Relaxed crystal structures

Hf2Ni21B6 (Fm-3m), relaxed in r2SCAN:
{"group": "Fm-3m", "cell": {"a": 10.479}, "sites": [["Hf", "8c", 0.25, 0.25, 0.25], ["Ni", "4a", 0, 0, 0], ["Ni", "32f", 0.3858, 0.3858, 0.3858], ["Ni", "48h", 0, 0.1696, 0.1696], ["B", "24e", 0.2689, 0, 0]]}

V3Ni20B6 (Fm-3m), relaxed in r2SCAN:
{"group": "Fm-3m", "cell": {"a": 10.363}, "sites": [["V", "8c", 0.25, 0.25, 0.25], ["V", "4a", 0, 0, 0], ["Ni", "32f", 0.3814, 0.3814, 0.3814], ["Ni", "48h", 0, 0.1702, 0.1702], ["B", "24e", 0.2688, 0, 0]]}

Hf2Ni21Be6 (Fm-3m), relaxed in r2SCAN:
{"group": "Fm-3m", "cell": {"a": 10.665}, "sites": [["Hf", "8c", 0.25, 0.25, 0.25], ["Ni", "4a", 0, 0, 0], ["Ni", "32f", 0.3832, 0.3832, 0.3832], ["Ni", "48h", 0, 0.1711, 0.1711], ["Be", "24e", 0.2702, 0, 0]]}

U2Ni21B6 (Fm-3m), relaxed in r2SCAN:
{"group": "Fm-3m", "cell": {"a": 10.548}, "sites": [["U", "8c", 0.25, 0.25, 0.25], ["Ni", "4a", 0, 0, 0], ["Ni", "32f", 0.3852, 0.3852, 0.3852], ["Ni", "48h", 0, 0.1702, 0.1702], ["B", "24e", 0.2654, 0, 0]]}

U3Ni20B6 (Fm-3m), relaxed in r2SCAN:
{"group": "Fm-3m", "cell": {"a": 10.712}, "sites": [["U", "8c", 0.25, 0.25, 0.25], ["U", "4a", 0, 0, 0], ["Ni", "32f", 0.3865, 0.3865, 0.3865], ["Ni", "48h", 0, 0.172, 0.172], ["B", "24e", 0.2705, 0, 0]]}

Np3Ni20B6 (Fm-3m), relaxed in r2SCAN:
{"group": "Fm-3m", "cell": {"a": 10.746}, "sites": [["Np", "8c", 0.25, 0.25, 0.25], ["Np", "4a", 0, 0, 0], ["Ni", "32f", 0.3879, 0.3879, 0.3879], ["Ni", "48h", 0, 0.1727, 0.1727], ["B", "24e", 0.2705, 0, 0]]}

Np2Ni21B6 (Fm-3m), relaxed in r2SCAN:
{"group": "Fm-3m", "cell": {"a": 10.587}, "sites": [["Np", "8c", 0.25, 0.25, 0.25], ["Ni", "4a", 0, 0, 0], ["Ni", "32f", 0.3871, 0.3871, 0.3871], ["Ni", "48h", 0, 0.1693, 0.1693], ["B", "24e", 0.2681, 0, 0]]}

Mn3Ni12Rh8B6 (Fm-3m), relaxed in r2SCAN:
{"group": "Fm-3m", "cell": {"a": 10.807}, "sites": [["Mn", "8c", 0.25, 0.25, 0.25], ["Mn", "4a", 0, 0, 0], ["Rh", "32f", 0.3778, 0.3778, 0.3778], ["Ni", "48h", 0, 0.1658, 0.1658], ["B", "24e", 0.2681, 0, 0]]}

Np2Ni13Rh8B6 (Fm-3m), relaxed in r2SCAN:
{"group": "Fm-3m", "cell": {"a": 10.991}, "sites": [["Np", "8c", 0.25, 0.25, 0.25], ["Ni", "4a", 0, 0, 0], ["Rh", "32f", 0.3807, 0.3807, 0.3807], ["Ni", "48h", 0, 0.1639, 0.1639], ["B", "24e", 0.2636, 0, 0]]}

V3Ni12Rh8B6 (Fm-3m), relaxed in r2SCAN:
{"group": "Fm-3m", "cell": {"a": 10.756}, "sites": [["V", "8c", 0.25, 0.25, 0.25], ["V", "4a", 0, 0, 0], ["Rh", "32f", 0.375, 0.375, 0.375], ["Ni", "48h", 0, 0.1645, 0.1645], ["B", "24e", 0.266, 0, 0]]}
